Relaxed structures: P212121 BeO2H2(001) on P42/mnm SnO2(100)

3 cells of BeO2H2(001) on 4 of SnO2(100), with [010] along [010]; the film is strained by +4.1% and −3.6% in the plane and +0.3% along its normal. The learned potential PET-MAD placed the film on the substrate, for up to three pairs of terminations. DFT then relaxed up to 6 Å on each side of the interface, with the rest of the substrate held and the rest of the film rigid, and the same atoms of each slab alone.

The interface (30 Be, 60 H, 124 O and 32 Sn atoms), relaxed in r2SCAN+rVV10:
246
Lattice="0 4.7519 0 -12.8193 0 0 0 0 50.4" pbc="T T F"
O -9.615 1.725 6.75
O -6.411 1.725 6.75
O -3.206 1.725 6.75
O -0.001 1.725 6.75
Sn -11.218 2.321 7.785
Sn -8.013 2.321 7.785
Sn -4.808 2.321 7.785
Sn -1.603 2.321 7.785
O -9.614 3.425 8.644
O -6.41 3.425 8.644
O -3.205 3.425 8.644
O 0 3.425 8.644
O -11.218 0.973 9.302
O -8.013 0.973 9.302
O -4.809 0.973 9.302
O -1.604 0.973 9.302
Sn -9.616 0.005 10.186
Sn -6.411 0.005 10.186
Sn -3.206 0.005 10.186
Sn -0.001 0.005 10.186
O -11.218 3.822 11.094
O -8.013 3.822 11.094
O -4.809 3.822 11.094
O -1.604 3.822 11.094
O -9.614 1.451 11.645
O -6.41 1.451 11.645
O -3.205 1.451 11.645
O 0 1.451 11.645
Sn -11.217 2.376 12.558
Sn -8.012 2.376 12.558
Sn -4.807 2.376 12.558
Sn -1.602 2.376 12.558
O -9.614 3.3 13.482
O -6.41 3.3 13.482
O -3.205 3.3 13.482
O 0 3.3 13.482
O -11.217 0.923 14.011
O -8.012 0.923 14.011
O -4.807 0.923 14.011
O -1.602 0.923 14.011
Sn -9.614 0 14.934
Sn -6.41 0 14.934
Sn -3.205 0 14.934
Sn 0 0 14.934
O -11.217 3.828 15.858
O -8.012 3.828 15.858
O -4.807 3.828 15.858
O -1.602 3.828 15.858
O -9.614 1.452 16.387
O -6.41 1.452 16.387
O -3.205 1.452 16.387
O 0 1.452 16.387
Sn -11.217 2.376 17.31
Sn -8.012 2.376 17.31
Sn -4.807 2.376 17.31
Sn -1.602 2.376 17.31
O -9.614 3.3 18.234
O -6.41 3.3 18.234
O -3.205 3.3 18.234
O 0 3.3 18.234
O -11.217 0.923 18.763
O -8.012 0.923 18.763
O -4.807 0.923 18.763
O -1.602 0.923 18.763
Sn -9.614 0 19.686
Sn -6.41 0 19.686
Sn -3.205 0 19.686
Sn 0 0 19.686
O -11.221 3.828 20.627
O -8.017 3.837 20.601
O -4.811 3.827 20.577
O -1.587 3.821 20.607
O -3.184 1.423 21.124
O -6.435 1.462 21.113
O -12.797 1.445 21.163
O -9.634 1.463 21.168
Sn -1.569 2.343 22.047
Sn -4.824 2.36 21.978
Sn -11.217 2.389 22.129
Sn -8.029 2.423 22.071
O -3.197 3.282 22.825
O -6.385 3.338 22.943
O -9.628 3.343 23.034
O -0.014 3.305 23.051
O -7.999 0.992 23.492
O -4.756 0.993 23.472
O -11.286 0.936 23.619
O -1.618 0.937 23.579
Sn -3.198 4.63 24.254
Sn -6.403 0.049 24.413
Sn -9.604 0.082 24.507
Sn -0.018 4.697 24.6
O -4.744 3.907 25.243
H -5.394 2.234 25.276
O -1.731 3.713 25.325
O -7.953 4.013 25.422
H -8.701 2.196 25.581
O -11.143 3.937 25.603
O -6.049 1.662 25.735
O -9.531 1.719 25.783
O -0.503 1.365 26.082
H -12.506 1.601 26.583
Be -1.554 2.662 26.575
Be -10.394 2.802 26.672
H -4.87 3.793 26.79
H -8.707 4.012 27.024
Be -6.176 2.292 27.128
O -2.835 2.082 27.445
H -0.612 4.439 27.409
H -2.942 1.125 27.528
O -5.206 3.376 27.629
O -9.317 3.536 27.625
O -11.375 2.027 27.708
O -0.72 3.512 27.655
H -11.206 1.096 27.922
H -7.428 0.893 28.243
O -7.172 1.833 28.166
Be -3.923 2.86 28.481
Be -12.437 2.904 28.625
Be -8.325 2.867 28.712
H -1.278 1.675 29.24
O -3.279 4.152 29.232
H -5.531 1.671 29.308
O -11.777 4.19 29.335
O -7.593 4.189 29.343
H -10.005 1.698 29.482
O -4.596 1.764 29.548
H -2.351 4.073 29.507
O -0.391 1.79 29.605
H -6.67 4.107 29.645
H -10.868 4.124 29.686
O -9.094 1.837 29.765
Be -12.641 0.415 30.316
Be -8.407 0.44 30.35
Be -4.068 0.402 30.273
H -9.365 3.31 30.814
H -5.079 3.319 30.785
H -0.83 3.313 30.785
O -9.578 4.256 30.89
O -5.305 4.256 30.89
O -1.032 4.256 30.89
O -11.71 0.892 31.563
O -7.437 0.892 31.563
O -3.164 0.892 31.563
H -11.513 1.844 31.696
H -7.24 1.844 31.696
H -2.967 1.844 31.696
Be -10.522 4.695 32.141
Be -6.249 4.695 32.141
Be -1.976 4.695 32.141
H -8.8 1.032 32.708
H -4.527 1.032 32.708
H -0.254 1.032 32.708
O -11.073 3.298 32.776
O -6.8 3.298 32.776
O -2.527 3.298 32.776
O -9.658 0.931 33.16
O -5.385 0.931 33.16
O -1.112 0.931 33.16
H -11.928 3.385 33.239
H -7.654 3.385 33.239
H -3.381 3.385 33.239
Be -10.217 2.318 33.806
Be -5.944 2.318 33.806
Be -1.671 2.318 33.806
H -9.239 4.22 34.232
H -4.966 4.22 34.232
H -0.693 4.22 34.232
O -9.036 3.273 34.378
O -4.762 3.273 34.378
O -0.489 3.273 34.378
O -11.16 1.876 35.056
O -6.887 1.876 35.056
O -2.614 1.876 35.056
H -11.357 0.925 35.189
H -7.084 0.925 35.189
H -2.811 0.925 35.189
Be -12.355 2.825 35.618
Be -8.082 2.825 35.618
Be -3.809 2.825 35.618
H -9.791 1.738 36.191
H -5.518 1.738 36.191
H -1.244 1.738 36.191
O -11.807 4.215 36.271
O -7.534 4.215 36.271
O -3.261 4.215 36.271
O -8.934 1.839 36.653
O -4.661 1.839 36.653
O -0.388 1.839 36.653
H -10.952 4.126 36.733
H -6.679 4.126 36.733
H -2.406 4.126 36.733
Be -12.66 0.449 37.301
Be -8.386 0.449 37.301
Be -4.113 0.449 37.301
H -9.379 3.305 37.737
H -5.106 3.305 37.737
H -0.833 3.305 37.737
O -9.578 4.256 37.871
O -5.305 4.256 37.871
O -1.032 4.256 37.871
O -11.71 0.892 38.545
O -7.437 0.892 38.545
O -3.164 0.892 38.545
H -11.513 1.844 38.677
H -7.24 1.844 38.677
H -2.967 1.844 38.677
Be -10.522 4.711 39.112
Be -6.249 4.711 39.112
Be -1.976 4.711 39.112
H -8.788 1.012 39.799
H -4.515 1.012 39.799
H -0.242 1.012 39.799
O -11.091 3.311 39.756
O -6.818 3.311 39.756
O -2.545 3.311 39.756
H -12.011 3.396 40.06
H -7.738 3.396 40.06
H -3.465 3.396 40.06
O -9.693 0.94 40.156
O -5.419 0.94 40.156
O -1.146 0.94 40.156
Be -10.267 2.297 40.838
Be -5.994 2.297 40.838
Be -1.72 2.297 40.838
H -9.395 4.237 41.253
H -5.122 4.237 41.253
H -0.849 4.237 41.253
O -9.098 3.315 41.369
O -4.825 3.315 41.369
O -0.552 3.315 41.369
O -11.29 1.922 42.012
O -7.017 1.922 42.012
O -2.744 1.922 42.012
Be -12.151 3.153 42.316
Be -7.878 3.153 42.316
Be -3.605 3.153 42.316
H -11.438 1.018 42.401
H -7.165 1.018 42.401
H -2.892 1.018 42.401
O -11.715 4.349 43.12
O -7.442 4.349 43.12
O -3.169 4.349 43.12
H -10.932 4.207 43.654
H -6.659 4.207 43.654
H -2.386 4.207 43.654

The strained slab of P212121 BeO2H2(001) alone (30 Be, 60 H and 60 O atoms), relaxed in r2SCAN+rVV10:
150
Lattice="0 4.7519 0 -12.8193 0 0 0 0 32" pbc="T T F"
H -8.793 0.95 7.044
H -4.521 0.949 7.045
H -0.246 0.95 7.044
O -9.57 0.81 7.588
O -5.298 0.809 7.589
O -1.023 0.809 7.588
H -9.284 4.137 8.313
H -5.01 4.137 8.314
H -0.737 4.137 8.314
Be -9.998 2.006 8.4
Be -5.725 2.005 8.4
Be -1.451 2.005 8.4
O -9.131 3.235 8.706
O -4.858 3.234 8.707
O -0.585 3.235 8.707
O -11.213 1.843 9.352
O -6.941 1.843 9.352
O -2.666 1.843 9.352
H -11.512 0.92 9.47
H -7.24 0.919 9.471
H -2.965 0.92 9.47
Be -12.38 2.868 9.881
Be -8.107 2.868 9.881
Be -3.834 2.868 9.882
O -11.809 4.221 10.567
O -7.536 4.221 10.568
O -3.261 4.22 10.569
H -9.863 1.775 10.665
H -5.588 1.776 10.667
H -1.317 1.775 10.665
H -10.908 4.149 10.939
H -6.635 4.148 10.939
H -2.36 4.148 10.94
O -8.938 1.846 10.958
O -4.663 1.846 10.959
O -0.392 1.846 10.957
Be -12.647 0.453 11.604
Be -8.374 0.453 11.604
Be -4.101 0.453 11.604
H -9.328 3.328 12.059
H -5.055 3.328 12.059
H -0.782 3.328 12.059
O -9.565 4.266 12.171
O -5.292 4.266 12.171
O -1.019 4.266 12.171
O -11.697 0.901 12.845
O -7.424 0.901 12.845
O -3.151 0.901 12.845
H -11.499 1.853 12.977
H -7.226 1.853 12.977
H -2.953 1.853 12.977
Be -10.509 4.705 13.423
Be -6.236 4.705 13.423
Be -1.962 4.705 13.423
H -8.786 1.041 13.989
H -4.513 1.041 13.989
H -0.24 1.041 13.989
O -11.059 3.307 14.058
O -6.786 3.307 14.058
O -2.513 3.307 14.058
O -9.644 0.94 14.442
O -5.371 0.94 14.442
O -1.098 0.94 14.442
H -11.914 3.395 14.521
H -7.641 3.395 14.521
H -3.368 3.395 14.521
Be -10.203 2.327 15.088
Be -5.93 2.327 15.088
Be -1.657 2.327 15.088
H -9.226 4.229 15.514
H -4.953 4.229 15.514
H -0.68 4.229 15.514
O -9.022 3.283 15.66
O -4.749 3.283 15.66
O -0.476 3.283 15.66
O -11.146 1.886 16.337
O -6.873 1.886 16.337
O -2.6 1.886 16.337
H -11.343 0.935 16.471
H -7.07 0.935 16.471
H -2.797 0.935 16.471
Be -12.341 2.834 16.9
Be -8.068 2.834 16.9
Be -3.795 2.834 16.9
H -9.777 1.747 17.473
H -5.504 1.747 17.473
H -1.231 1.747 17.473
O -11.794 4.224 17.553
O -7.521 4.224 17.553
O -3.248 4.224 17.553
O -8.921 1.849 17.934
O -4.648 1.849 17.934
O -0.375 1.849 17.934
H -10.939 4.136 18.015
H -6.666 4.136 18.015
H -2.393 4.136 18.015
Be -12.646 0.459 18.582
Be -8.373 0.459 18.582
Be -4.1 0.459 18.582
H -9.366 3.315 19.019
H -5.093 3.315 19.019
H -0.82 3.315 19.019
O -9.565 4.266 19.153
O -5.292 4.266 19.153
O -1.019 4.266 19.153
O -11.697 0.901 19.827
O -7.424 0.901 19.827
O -3.151 0.901 19.827
H -11.499 1.853 19.959
H -7.226 1.853 19.959
H -2.953 1.853 19.959
Be -10.509 4.72 20.394
Be -6.236 4.72 20.394
Be -1.962 4.72 20.394
O -11.078 3.321 21.038
O -6.805 3.321 21.038
O -2.532 3.321 21.038
H -8.774 1.022 21.081
H -4.501 1.022 21.081
H -0.228 1.022 21.081
H -11.997 3.406 21.341
H -7.724 3.406 21.341
H -3.451 3.406 21.341
O -9.679 0.949 21.438
O -5.406 0.949 21.438
O -1.133 0.949 21.438
Be -10.253 2.307 22.12
Be -5.98 2.307 22.12
Be -1.707 2.307 22.12
H -9.382 4.247 22.535
H -5.109 4.247 22.535
H -0.836 4.247 22.535
O -9.085 3.325 22.651
O -4.811 3.325 22.651
O -0.538 3.325 22.651
O -11.276 1.932 23.294
O -7.003 1.932 23.294
O -2.73 1.932 23.294
Be -12.137 3.163 23.598
Be -7.864 3.163 23.598
Be -3.591 3.163 23.598
H -11.425 1.027 23.682
H -7.152 1.027 23.682
H -2.879 1.027 23.682
O -11.701 4.359 24.402
O -7.428 4.359 24.402
O -3.155 4.359 24.402
H -10.918 4.217 24.936
H -6.645 4.217 24.936
H -2.372 4.217 24.936

The interface (30 Be, 60 H, 124 O and 32 Sn atoms), relaxed in r2SCAN+rVV10:
246
Lattice="0 4.7519 0 -12.8193 0 0 0 0 50.4" pbc="T T F"
O -9.615 1.725 6.892
O -6.411 1.725 6.892
O -3.206 1.725 6.892
O -0.001 1.725 6.892
Sn -11.218 2.321 7.926
Sn -8.013 2.321 7.926
Sn -4.808 2.321 7.926
Sn -1.603 2.321 7.926
O -9.614 3.425 8.786
O -6.41 3.425 8.786
O -3.205 3.425 8.786
O 0 3.425 8.786
O -11.218 0.973 9.443
O -8.013 0.973 9.443
O -4.809 0.973 9.443
O -1.604 0.973 9.443
Sn -9.616 0.005 10.328
Sn -6.411 0.005 10.328
Sn -3.206 0.005 10.328
Sn -0.001 0.005 10.328
O -11.218 3.822 11.236
O -8.013 3.822 11.236
O -4.809 3.822 11.236
O -1.604 3.822 11.236
O -9.614 1.451 11.787
O -6.41 1.451 11.787
O -3.205 1.451 11.787
O 0 1.451 11.787
Sn -11.217 2.376 12.7
Sn -8.012 2.376 12.7
Sn -4.807 2.376 12.7
Sn -1.602 2.376 12.7
O -9.614 3.3 13.624
O -6.41 3.3 13.624
O -3.205 3.3 13.624
O 0 3.3 13.624
O -11.217 0.923 14.153
O -8.012 0.923 14.153
O -4.807 0.923 14.153
O -1.602 0.923 14.153
Sn -9.614 0 15.076
Sn -6.41 0 15.076
Sn -3.205 0 15.076
Sn 0 0 15.076
O -11.217 3.828 16
O -8.012 3.828 16
O -4.807 3.828 16
O -1.602 3.828 16
O -9.614 1.452 16.529
O -6.41 1.452 16.529
O -3.205 1.452 16.529
O 0 1.452 16.529
Sn -11.217 2.376 17.452
Sn -8.012 2.376 17.452
Sn -4.807 2.376 17.452
Sn -1.602 2.376 17.452
O -9.614 3.3 18.376
O -6.41 3.3 18.376
O -3.205 3.3 18.376
O 0 3.3 18.376
O -11.217 0.923 18.905
O -8.012 0.923 18.905
O -4.807 0.923 18.905
O -1.602 0.923 18.905
Sn -9.614 0 19.828
Sn -6.41 0 19.828
Sn -3.205 0 19.828
Sn 0 0 19.828
O -11.197 3.829 20.731
O -1.61 3.822 20.717
O -8.011 3.843 20.78
O -4.822 3.832 20.753
O -12.808 1.437 21.247
O -3.233 1.443 21.266
O -9.582 1.458 21.304
O -6.433 1.473 21.309
Sn -1.617 2.364 22.131
Sn -11.193 2.367 22.161
Sn -4.829 2.383 22.217
Sn -8.01 2.417 22.273
O -12.807 3.322 22.944
O -3.211 3.327 23.051
O -9.64 3.333 23.198
O -6.403 3.333 23.226
O -1.582 0.998 23.613
O -11.268 1.005 23.679
O -4.797 0.993 23.712
O -8.018 1.02 23.77
Sn -0.054 4.643 24.413
Sn -3.15 4.727 24.538
Sn -6.367 0.038 24.695
Sn -9.661 0.077 24.656
O -1.543 3.78 25.364
O -11.382 3.996 25.577
O -8.109 4.087 25.739
O -4.707 4.053 25.717
O -2.912 1.127 26.234
H -3.322 2.008 26.237
H -10.609 2.127 26.185
O -6.487 1.15 26.44
O -10.19 1.262 26.354
H -6.846 2.057 26.465
Be -11.378 0.166 27.004
Be -3.828 0.064 27.124
Be -7.554 0.036 27.18
H -0.566 1.326 27.292
H -2.202 3.413 27.286
O -12.468 1.272 27.585
H -9.168 1.279 27.601
O -3.046 3.549 27.745
H -5.303 1.332 27.818
O -6.954 3.483 27.912
O -11.119 3.759 28.049
O -8.394 1.03 28.158
O -4.464 1.06 28.234
H -6.073 3.529 28.334
H -10.227 3.632 28.437
Be -12.043 2.543 28.671
Be -7.813 2.399 28.844
Be -3.661 2.432 28.798
H -0.504 4.2 29.123
O -0.505 3.261 29.331
H -8.754 4.258 29.413
H -4.615 4.304 29.419
O -8.988 3.317 29.464
O -4.788 3.352 29.48
O -11.183 1.914 29.911
H -10.996 0.964 29.983
O -2.662 1.901 29.955
H -2.465 0.957 30.069
O -6.91 1.896 30.071
H -6.688 0.956 30.158
Be -10.027 2.829 30.621
Be -1.473 2.837 30.56
Be -5.745 2.837 30.658
H -12.586 1.731 31.193
H -8.313 1.731 31.193
H -4.04 1.731 31.193
O -10.586 4.217 31.261
O -6.313 4.217 31.261
O -2.04 4.217 31.261
O -9.171 1.832 31.645
O -4.898 1.832 31.645
O -0.625 1.832 31.645
H -11.441 4.129 31.724
H -7.168 4.129 31.724
H -2.894 4.129 31.724
Be -9.73 0.445 32.291
Be -5.457 0.445 32.291
Be -1.184 0.445 32.291
H -8.752 3.295 32.717
H -4.479 3.295 32.717
H -0.206 3.295 32.717
O -8.549 4.241 32.864
O -4.276 4.241 32.864
O -0.002 4.241 32.864
O -10.673 0.886 33.541
O -6.4 0.886 33.541
O -2.127 0.886 33.541
H -10.87 1.837 33.674
H -6.597 1.837 33.674
H -2.324 1.837 33.674
Be -11.868 4.69 34.103
Be -7.595 4.69 34.103
Be -3.322 4.69 34.103
H -9.304 1.025 34.676
H -5.031 1.025 34.676
H -0.758 1.025 34.676
O -11.32 3.3 34.756
O -7.047 3.3 34.756
O -2.774 3.3 34.756
O -12.721 0.923 35.138
O -8.448 0.923 35.138
O -4.175 0.923 35.138
H -10.466 3.388 35.218
H -6.192 3.388 35.218
H -1.919 3.388 35.218
Be -12.173 2.313 35.786
Be -7.9 2.313 35.786
Be -3.627 2.313 35.786
H -8.893 4.209 36.222
H -4.619 4.209 36.222
H -0.346 4.209 36.222
O -9.091 3.259 36.356
O -4.818 3.259 36.356
O -0.545 3.259 36.356
O -11.223 1.871 37.03
O -6.95 1.871 37.03
O -2.677 1.871 37.03
H -11.026 0.919 37.162
H -6.753 0.919 37.162
H -2.48 0.919 37.162
Be -10.035 2.82 37.607
Be -5.762 2.82 37.607
Be -1.489 2.82 37.607
H -12.586 1.731 38.174
H -8.313 1.731 38.174
H -4.04 1.731 38.174
O -10.586 4.217 38.242
O -6.313 4.217 38.242
O -2.04 4.217 38.242
O -9.171 1.832 38.626
O -4.898 1.832 38.626
O -0.625 1.832 38.626
H -11.441 4.129 38.706
H -7.168 4.129 38.706
H -2.894 4.129 38.706
Be -9.714 0.436 39.276
Be -5.441 0.436 39.276
Be -1.168 0.436 39.276
H -8.743 3.308 39.695
H -4.47 3.308 39.695
H -0.196 3.308 39.695
O -12.792 4.247 39.83
O -8.519 4.247 39.83
O -4.246 4.247 39.83
O -10.655 0.846 40.534
O -6.382 0.846 40.534
O -2.109 0.846 40.534
H -10.859 1.787 40.669
H -6.585 1.787 40.669
H -2.312 1.787 40.669
Be -11.863 4.69 41.094
Be -7.59 4.69 41.094
Be -3.317 4.69 41.094
H -9.376 0.826 41.809
H -5.103 0.826 41.809
H -0.83 0.826 41.809
O -11.382 3.297 41.785
O -7.109 3.297 41.785
O -2.835 3.297 41.785
O -12.714 0.961 42.058
O -8.441 0.961 42.058
O -4.168 0.961 42.058
Be -12.524 2.458 42.445
Be -8.251 2.458 42.445
Be -3.978 2.458 42.445
H -10.553 3.307 42.376
H -6.28 3.307 42.376
H -2.007 3.307 42.376
O -9.327 3.133 43.258
O -5.054 3.133 43.258
O -0.781 3.133 43.258
H -9.088 4.026 43.52
H -4.815 4.026 43.52
H -0.542 4.026 43.52

The strained slab of P212121 BeO2H2(001) alone (30 Be, 60 H and 60 O atoms), relaxed in r2SCAN+rVV10:
150
Lattice="0 4.7519 0 -12.8193 0 0 0 0 30.24" pbc="T T F"
H -10.673 1.661 6.53
H -6.399 1.658 6.528
H -2.126 1.659 6.529
O -10.434 0.77 6.802
O -6.159 0.767 6.801
O -1.887 0.768 6.801
Be -11.51 0.094 7.618
Be -7.237 0.093 7.617
Be -2.964 0.092 7.617
H -9.2 0.947 7.693
H -4.926 0.947 7.692
H -0.655 0.947 7.693
O -11.316 3.353 8.009
O -7.042 3.352 8.008
O -2.769 3.351 8.008
O -12.648 0.934 8.286
O -8.374 0.934 8.286
O -4.101 0.933 8.286
H -10.381 3.212 8.259
H -6.107 3.211 8.258
H -1.834 3.21 8.258
Be -12.166 2.33 8.975
Be -7.893 2.33 8.975
Be -3.619 2.329 8.976
H -8.9 4.182 9.396
H -4.627 4.182 9.396
H -0.354 4.182 9.397
O -9.098 3.24 9.537
O -4.824 3.24 9.537
O -0.551 3.24 9.538
O -11.235 1.885 10.237
O -6.962 1.886 10.236
O -2.688 1.884 10.236
H -11.011 0.946 10.378
H -6.737 0.948 10.378
H -2.464 0.946 10.379
Be -10.043 2.831 10.792
Be -5.769 2.831 10.791
Be -1.496 2.831 10.792
H -12.588 1.745 11.369
H -8.315 1.745 11.369
H -4.042 1.745 11.369
O -10.588 4.231 11.437
O -6.315 4.231 11.437
O -2.042 4.231 11.437
O -9.174 1.846 11.821
O -4.9 1.846 11.821
O -0.627 1.846 11.821
H -11.443 4.144 11.901
H -7.17 4.144 11.901
H -2.897 4.144 11.901
Be -9.732 0.459 12.468
Be -5.459 0.459 12.468
Be -1.186 0.459 12.468
H -8.755 3.309 12.893
H -4.482 3.309 12.893
H -0.209 3.309 12.893
O -8.551 4.256 13.04
O -4.278 4.256 13.04
O -0.005 4.256 13.04
O -10.675 0.901 13.717
O -6.402 0.901 13.717
O -2.129 0.901 13.717
H -10.873 1.851 13.851
H -6.599 1.851 13.851
H -2.326 1.851 13.851
Be -11.871 4.704 14.28
Be -7.598 4.704 14.28
Be -3.325 4.704 14.28
H -9.306 1.039 14.853
H -5.033 1.039 14.853
H -0.76 1.039 14.853
O -11.323 3.314 14.933
O -7.05 3.314 14.933
O -2.777 3.314 14.933
O -12.723 0.937 15.314
O -8.45 0.937 15.314
O -4.177 0.937 15.314
H -10.468 3.402 15.395
H -6.195 3.402 15.395
H -1.922 3.402 15.395
Be -12.175 2.328 15.962
Be -7.902 2.328 15.962
Be -3.629 2.328 15.962
H -8.895 4.223 16.399
H -4.622 4.223 16.399
H -0.349 4.223 16.399
O -9.094 3.273 16.533
O -4.821 3.273 16.533
O -0.548 3.273 16.533
O -11.226 1.885 17.206
O -6.953 1.885 17.206
O -2.68 1.885 17.206
H -11.028 0.933 17.339
H -6.755 0.933 17.339
H -2.482 0.933 17.339
Be -10.038 2.834 17.784
Be -5.765 2.834 17.784
Be -1.492 2.834 17.784
H -12.588 1.745 18.35
H -8.315 1.745 18.35
H -4.042 1.745 18.35
O -10.588 4.231 18.419
O -6.315 4.231 18.419
O -2.042 4.231 18.419
O -9.174 1.846 18.803
O -4.9 1.846 18.803
O -0.627 1.846 18.803
H -11.443 4.144 18.882
H -7.17 4.144 18.882
H -2.897 4.144 18.882
Be -9.717 0.451 19.452
Be -5.444 0.451 19.452
Be -1.171 0.451 19.452
H -8.745 3.323 19.871
H -4.472 3.323 19.871
H -0.199 3.323 19.871
O -12.795 4.261 20.007
O -8.521 4.261 20.007
O -4.248 4.261 20.007
O -10.657 0.86 20.71
O -6.384 0.86 20.71
O -2.111 0.86 20.71
H -10.861 1.801 20.846
H -6.588 1.801 20.846
H -2.315 1.801 20.846
Be -11.865 4.705 21.27
Be -7.592 4.705 21.27
Be -3.319 4.705 21.27
H -9.378 0.84 21.986
H -5.105 0.84 21.986
H -0.832 0.84 21.986
O -11.384 3.311 21.961
O -7.111 3.311 21.961
O -2.838 3.311 21.961
O -12.717 0.975 22.235
O -8.444 0.975 22.235
O -4.171 0.975 22.235
Be -12.526 2.472 22.621
Be -8.253 2.472 22.621
Be -3.98 2.472 22.621
H -10.555 3.321 22.553
H -6.282 3.321 22.553
H -2.009 3.321 22.553
O -9.33 3.148 23.434
O -5.057 3.148 23.434
O -0.784 3.148 23.434
H -9.091 4.041 23.696
H -4.818 4.041 23.696
H -0.545 4.041 23.696
